Relaxed point defects in Ga2TiO5 (Pnma)

Each is one defect in a periodic cell, named by the atoms that it adds and removes. Nearby atoms may have rearranged, and its site needn't be the most stable one. Unless it was free, the lattice is the bulk crystal's, which may come from another functional.

Zn in place of one Ga atom (Ga23O60Ti12Zn, charge -1), loosely relaxed in r2SCAN:
96
Lattice="0 0 9.7541 9.9253 0 0 0 10.9967 0" pbc="T T T"
O 2.413 2.794 0.052
O 2.432 6.427 0.103
O 2.409 10.016 0.066
O 0.717 0.91 0.607
Ga 7.363 2.732 0.639
O 0.677 4.599 0.596
O 4.205 4.599 0.579
Ga 7.38 6.402 0.622
O 0.635 8.228 0.6
O 4.24 8.229 0.567
Ga 7.373 10.106 0.632
O 3.992 0.906 0.723
Ga 4.27 2.738 1.065
Ti 0.612 2.753 1.123
Ga 4.274 6.414 1.116
Ti 0.599 10.068 1.131
Ga 4.285 10.08 1.079
Ti 0.568 6.414 1.154
O 8.784 2.775 1.898
O 8.756 6.391 1.938
O 8.779 10.067 1.912
O 6.089 2.743 2.023
O 6.088 6.405 2.019
O 6.093 10.088 2.025
O 1.123 2.761 2.862
O 3.794 2.833 2.942
O 1.121 6.431 2.872
O 1.125 10.038 2.862
O 3.813 6.423 2.978
O 3.805 9.957 2.955
Ti 5.521 2.741 3.723
Ti 5.536 10.08 3.732
Ga 9.239 2.75 3.753
Ti 5.562 6.409 3.752
Ga 9.23 6.41 3.801
Ga 9.241 10.076 3.77
O 5.574 0.914 4.18
Ga 2.42 2.75 4.248
Ga 2.418 10.057 4.244
O 9.212 0.92 4.289
O 5.658 4.581 4.299
O 9.19 4.569 4.309
Ga 2.41 6.421 4.256
O 5.693 8.235 4.308
O 9.152 8.248 4.299
O 7.407 2.734 4.747
O 7.415 6.391 4.813
O 7.41 10.102 4.768
O 2.51 0.896 4.921
O 2.52 4.608 4.971
O 2.523 8.23 4.993
O 0.715 6.42 5.438
O 0.743 10.071 5.447
Ga 7.55 0.923 5.471
O 0.782 2.751 5.458
O 4.239 2.756 5.465
Ga 7.51 4.55 5.503
O 4.313 6.414 5.489
Ga 7.508 8.255 5.498
O 4.279 10.068 5.478
Ga 0.726 0.916 5.978
Ga 0.695 4.584 5.967
Ti 4.385 4.576 6.024
Ga 0.691 8.245 5.986
Ti 4.4 8.25 6.031
Ti 4.365 0.914 6.055
O 6.119 0.942 6.664
O 6.127 4.523 6.811
O 6.138 8.269 6.822
O 8.815 0.933 6.876
O 8.807 4.546 6.881
O 8.805 8.258 6.883
O 3.756 0.914 7.709
O 3.851 4.603 7.747
O 3.854 8.228 7.747
O 1.16 0.898 7.845
O 1.162 4.647 7.825
O 1.154 8.194 7.839
Zn 5.749 0.921 8.586
Ti 9.337 0.918 8.61
Ti 9.345 4.579 8.606
Ti 9.329 8.244 8.618
Ga 5.657 4.565 8.679
Ga 5.663 8.259 8.693
O 9.317 2.759 9.132
Ga 2.551 4.606 9.12
Ga 2.558 8.227 9.114
O 9.268 10.07 9.139
Ga 2.547 0.903 9.158
O 5.747 6.406 9.181
O 9.205 6.408 9.164
O 5.704 10.077 9.249
O 5.676 2.759 9.258
O 7.631 0.931 9.727
O 7.504 4.554 9.666
O 7.496 8.255 9.681

Zn in place of one Ga atom (Ga23O60Ti12Zn, charge +1), loosely relaxed in r2SCAN:
96
Lattice="0 0 9.7541 9.9253 0 0 0 10.9967 0" pbc="T T T"
O 2.418 9.936 0.041
O 2.395 2.914 0.112
O 2.442 6.326 0.199
O 4.413 4.548 0.449
O 0.844 0.904 0.601
O 0.502 4.593 0.632
Ga 7.382 6.524 0.616
O 0.594 8.174 0.619
O 4.24 8.155 0.577
Ga 7.382 10.124 0.706
O 3.834 0.88 0.846
Ga 7.508 2.631 0.755
Ga 4.157 2.721 1.06
Ti 0.666 10.031 1.134
Ga 4.252 10.043 1.08
Ti 0.65 2.771 1.159
Ga 4.258 6.35 1.17
Ti 0.5 6.378 1.215
O 5.993 2.588 1.83
O 8.823 10.183 1.898
O 8.834 2.636 1.994
O 6.073 6.44 1.984
O 8.699 6.403 1.988
O 6.086 10.196 2.041
O 1.172 2.82 2.889
O 3.81 2.998 2.925
O 1.101 6.412 2.892
O 1.15 9.989 2.881
O 3.839 6.35 3.009
O 3.806 9.892 2.982
Ti 5.54 2.768 3.633
Ti 5.522 10.107 3.727
Ga 9.258 10.085 3.739
Ga 9.319 2.739 3.831
Ti 5.625 6.443 3.756
Ga 9.192 6.435 3.862
O 5.373 0.956 4.195
O 5.79 4.573 4.233
Ga 2.404 6.42 4.232
Ga 2.457 2.829 4.275
O 9.126 4.563 4.311
O 5.701 8.29 4.307
O 9.101 8.302 4.299
Ga 2.435 10.03 4.292
O 9.351 0.89 4.36
O 7.4 2.638 4.697
O 7.386 10.187 4.727
O 2.541 0.958 4.932
O 7.402 6.437 4.859
O 2.512 4.677 5.028
O 2.57 8.156 5.018
O 4.261 2.823 5.387
O 0.612 6.439 5.426
Ga 7.64 0.917 5.493
O 0.787 2.791 5.473
Ga 7.483 4.528 5.468
O 4.466 6.431 5.469
Ga 7.511 8.322 5.514
O 0.87 10.034 5.51
O 4.178 10.123 5.586
Ga 0.778 0.913 5.93
Ti 4.403 0.997 5.951
Ga 0.654 4.618 5.991
Ti 4.394 4.635 6.007
Ga 0.704 8.23 6.043
Ti 4.398 8.258 6.048
O 6.11 0.892 6.618
O 6.105 4.44 6.794
O 6.135 8.407 6.825
O 8.865 0.908 6.912
O 8.761 4.469 6.878
O 8.814 8.341 6.905
O 3.809 4.799 7.698
O 1.311 0.874 7.792
O 3.856 8.116 7.761
O 3.892 1.611 7.867
O 1.083 4.678 7.857
O 1.143 8.039 7.892
Zn 6.067 0.751 8.494
Ti 9.49 0.888 8.601
Ti 9.256 4.521 8.611
Ga 5.628 4.637 8.632
Ti 9.307 8.232 8.643
O 4.941 2.369 8.664
Ga 5.646 8.273 8.686
Ga 2.532 4.637 9.05
O 5.942 6.444 9.085
Ga 2.563 8.123 9.143
O 9.386 10.078 9.136
Ga 2.532 0.92 9.231
O 9.392 2.697 9.176
O 8.979 6.353 9.176
O 5.601 10.079 9.289
O 7.312 4.212 9.527
O 7.628 0.914 9.685
O 7.531 8.381 9.711

Zn in place of one Ga atom (Ga23O60Ti12Zn, charge +3), loosely relaxed in r2SCAN:
96
Lattice="0 0 9.7541 9.9253 0 0 0 10.9967 0" pbc="T T T"
O 2.408 2.795 0.076
O 2.457 10.072 0.107
O 2.47 6.332 0.154
O 4.334 4.483 0.502
O 0.706 0.913 0.581
O 4.163 0.98 0.571
O 0.63 4.583 0.574
O 0.63 8.216 0.597
Ga 7.367 6.425 0.663
O 4.147 8.199 0.675
Ga 7.357 10.102 0.66
Ga 7.447 2.689 0.777
Ti 0.606 2.747 1.12
Ti 0.575 10.072 1.133
Ga 4.259 10.061 1.132
Ga 4.061 2.733 1.22
Ti 0.533 6.392 1.157
Ga 4.219 6.388 1.198
O 5.981 2.681 1.944
O 8.766 10.161 1.919
O 8.808 2.759 1.976
O 6.047 6.337 2.035
O 8.731 6.326 1.955
O 6.085 10.158 2.071
O 1.169 2.757 2.846
O 1.101 6.477 2.859
O 1.111 9.994 2.855
O 3.773 2.851 3.026
O 3.813 10.104 3.02
O 3.812 6.316 3.062
Ti 5.552 2.742 3.726
Ga 9.332 2.754 3.787
Ti 5.589 6.423 3.792
Ga 9.227 6.45 3.799
Ti 5.567 10.091 3.78
Ga 9.238 10.062 3.766
Ga 2.356 6.487 4.238
Ga 2.382 10.009 4.233
O 9.278 0.904 4.318
Ga 2.372 2.755 4.287
O 9.26 4.6 4.321
O 5.695 8.249 4.287
O 9.053 8.262 4.283
O 5.618 0.962 4.372
O 5.666 4.544 4.429
O 7.466 2.753 4.647
O 7.39 6.367 4.846
O 7.383 10.154 4.837
O 2.512 0.87 4.977
O 2.514 4.663 5.021
O 2.617 8.234 5.02
Ga 7.599 0.969 5.398
O 4.158 2.764 5.434
Ga 7.572 4.536 5.403
O 0.724 6.472 5.434
O 0.773 10.027 5.449
O 0.785 2.757 5.457
Ga 7.521 8.268 5.529
O 4.451 6.397 5.589
O 4.391 10.108 5.593
Ti 4.212 4.581 5.938
Ga 0.664 0.878 5.971
Ti 4.2 0.933 5.97
Ga 0.627 4.625 5.96
Ga 0.711 8.25 6.085
Ti 4.409 8.256 6.1
O 6.175 1.535 6.741
O 6.156 8.291 6.84
O 8.769 0.918 6.875
O 6.177 4.014 6.897
O 8.752 4.567 6.873
O 8.823 8.254 6.911
O 6.478 2.678 7.538
O 3.848 0.999 7.719
O 1.14 0.903 7.821
O 1.128 4.629 7.808
O 3.915 4.608 7.752
O 3.853 8.209 7.804
O 1.146 8.177 7.922
Ti 9.319 0.921 8.595
Ti 9.319 4.548 8.593
Ti 9.28 8.235 8.66
Ga 5.672 8.256 8.696
Zn 5.556 0.806 8.774
Ga 5.563 4.712 8.764
Ga 2.531 0.893 9.111
Ga 2.523 4.594 9.079
O 9.28 2.743 9.185
O 9.075 6.345 9.191
O 5.788 6.466 9.193
Ga 2.556 8.212 9.193
O 9.181 10.106 9.165
O 5.675 9.986 9.323
O 7.251 4.351 9.617
O 7.385 1.021 9.652
O 7.526 8.262 9.741

Zn in place of one Ga atom (Ga23O60Ti12Zn, atomic moments summing to 0.9 μB), relaxed in r2SCAN:
96
Lattice="0 0 9.7541 9.9253 0 0 0 10.9967 0" pbc="T T T"
O 2.432 2.788 0.147
O 2.431 6.419 0.092
O 2.428 10.038 0.15
O 0.582 0.914 0.629
O 4.214 0.915 0.568
Ga 7.369 2.751 0.628
O 0.664 4.588 0.59
O 4.216 4.595 0.56
Ga 7.366 6.411 0.615
O 0.657 8.241 0.587
O 4.223 8.241 0.555
Ga 7.366 10.077 0.622
Ti 0.576 2.745 1.142
Ga 4.253 2.77 1.091
Ti 0.569 6.415 1.143
Ga 4.262 6.419 1.094
Ti 0.57 10.081 1.145
Ga 4.248 10.061 1.099
O 8.751 2.781 1.924
O 8.752 6.411 1.918
O 8.745 10.039 1.924
O 6.062 2.731 1.996
O 6.074 6.422 2.001
O 6.06 10.094 1.996
O 1.112 2.746 2.865
O 1.112 6.423 2.863
O 1.108 10.073 2.868
O 3.801 2.747 2.951
O 3.799 6.426 2.955
O 3.798 10.073 2.958
Ti 5.549 2.749 3.73
Ti 5.547 6.415 3.727
Ti 5.549 10.079 3.731
Ga 9.231 2.755 3.776
Ga 9.227 6.415 3.779
Ga 9.225 10.073 3.779
Ga 2.411 2.75 4.24
Ga 2.406 6.415 4.247
Ga 2.405 10.077 4.246
O 5.657 0.915 4.263
O 9.181 0.916 4.299
O 5.646 4.583 4.266
O 9.183 4.586 4.31
O 5.651 8.247 4.272
O 9.179 8.242 4.313
O 7.405 2.753 4.774
O 7.396 6.413 4.785
O 7.403 10.077 4.781
O 2.524 0.914 4.961
O 2.526 4.583 4.958
O 2.523 8.247 4.965
O 0.754 2.75 5.441
O 0.752 6.414 5.448
O 0.747 10.079 5.446
Ga 7.535 0.918 5.489
O 4.286 2.753 5.451
Ga 7.514 4.582 5.497
O 4.283 6.413 5.469
Ga 7.511 8.245 5.502
O 4.289 10.075 5.457
Ga 0.7 0.918 5.961
Ti 4.389 0.916 5.996
Ga 0.693 4.581 5.969
Ti 4.373 4.58 6.013
Ga 0.69 8.246 5.972
Ti 4.374 8.247 6.013
O 6.154 0.924 6.773
O 6.119 4.569 6.787
O 6.117 8.25 6.791
O 8.828 0.926 6.887
O 8.803 4.574 6.883
O 8.801 8.244 6.885
O 3.899 0.92 7.701
O 3.838 4.569 7.737
O 3.837 8.253 7.735
O 1.147 0.922 7.837
O 1.154 4.576 7.833
O 1.151 8.248 7.834
Ga 5.678 0.918 8.623
Ti 9.34 0.916 8.632
Ga 5.655 4.577 8.648
Ti 9.331 4.58 8.608
Ti 9.328 8.245 8.61
Ga 5.652 8.25 8.651
Zn 2.582 0.911 9.119
Ga 2.544 4.594 9.121
Ga 2.544 8.24 9.117
O 5.698 2.743 9.185
O 9.229 2.754 9.158
O 5.702 6.412 9.171
O 9.224 6.412 9.15
O 5.703 10.088 9.18
O 9.221 10.075 9.154
O 7.482 0.918 9.664
O 7.472 4.58 9.658
O 7.47 8.244 9.658

Zn in place of one Ga atom (Ga23O60Ti12Zn, charge +2, atomic moments summing to 0.9 μB), loosely relaxed in r2SCAN:
96
Lattice="0 0 9.7541 9.9253 0 0 0 10.9967 0" pbc="T T T"
O 2.398 2.776 0.112
O 2.483 6.32 0.122
O 2.435 10.09 0.098
O 4.365 4.46 0.467
O 0.661 0.91 0.606
O 4.141 0.977 0.606
O 0.638 4.576 0.603
Ga 7.378 6.413 0.648
O 0.668 8.207 0.588
O 4.12 8.219 0.655
Ga 7.35 10.071 0.666
Ga 7.464 2.722 0.787
Ga 4.263 6.378 1.117
Ti 0.57 10.066 1.128
Ga 4.237 10.056 1.136
Ti 0.598 2.747 1.154
Ga 4.076 2.753 1.237
Ti 0.567 6.383 1.178
O 5.989 2.677 1.936
O 8.752 6.337 1.947
O 8.758 10.071 1.925
O 8.801 2.813 2.012
O 6.073 6.381 2.016
O 6.065 10.128 2.06
O 1.165 2.757 2.869
O 1.123 6.451 2.88
O 1.108 10.031 2.851
O 3.791 2.793 3.046
O 3.804 6.339 2.976
O 3.8 10.137 3.015
Ti 5.582 2.755 3.738
Ti 5.556 6.425 3.744
Ga 9.312 2.794 3.832
Ga 9.235 6.437 3.8
Ti 5.556 10.088 3.777
Ga 9.242 10.057 3.77
Ga 2.373 10.042 4.232
O 9.235 0.916 4.28
Ga 2.384 2.791 4.296
O 5.654 4.574 4.295
Ga 2.415 6.447 4.27
O 5.641 8.256 4.286
O 9.154 8.253 4.325
O 5.678 0.941 4.368
O 9.241 4.623 4.361
O 7.446 2.789 4.721
O 7.395 6.416 4.793
O 7.405 10.099 4.812
O 2.517 0.915 4.987
O 2.517 4.601 5.011
O 2.57 8.274 4.991
Ga 7.609 0.945 5.362
O 0.744 2.746 5.459
O 4.291 2.764 5.46
Ga 7.524 4.606 5.506
O 4.287 6.421 5.483
O 0.781 6.457 5.468
Ga 7.52 8.249 5.526
O 0.763 10.075 5.452
O 4.367 10.108 5.569
Ga 0.658 0.903 5.99
Ti 4.196 0.928 5.985
Ga 0.678 4.619 5.973
Ti 4.361 4.589 5.982
Ga 0.7 8.26 6.032
Ti 4.379 8.248 6.063
O 6.178 1.327 6.705
O 6.119 4.631 6.799
O 6.131 8.232 6.818
O 8.762 0.877 6.874
O 8.796 4.544 6.898
O 8.811 8.254 6.911
O 3.828 0.979 7.723
O 6.416 2.23 7.694
O 3.879 4.514 7.744
O 1.119 0.936 7.843
O 1.143 4.59 7.834
O 3.843 8.228 7.782
O 1.145 8.205 7.889
Ti 9.289 0.916 8.609
Ti 9.336 4.541 8.607
Ga 5.629 4.738 8.625
Ti 9.299 8.225 8.645
Ga 5.659 8.263 8.675
Zn 5.521 0.86 8.914
Ga 2.514 0.905 9.118
Ga 2.552 4.562 9.086
O 9.256 2.737 9.212
O 9.094 6.349 9.186
O 5.715 6.477 9.235
Ga 2.545 8.215 9.175
O 9.192 10.091 9.165
O 5.68 10.003 9.3
O 7.268 4.378 9.606
O 7.435 0.99 9.746
O 7.515 8.248 9.712
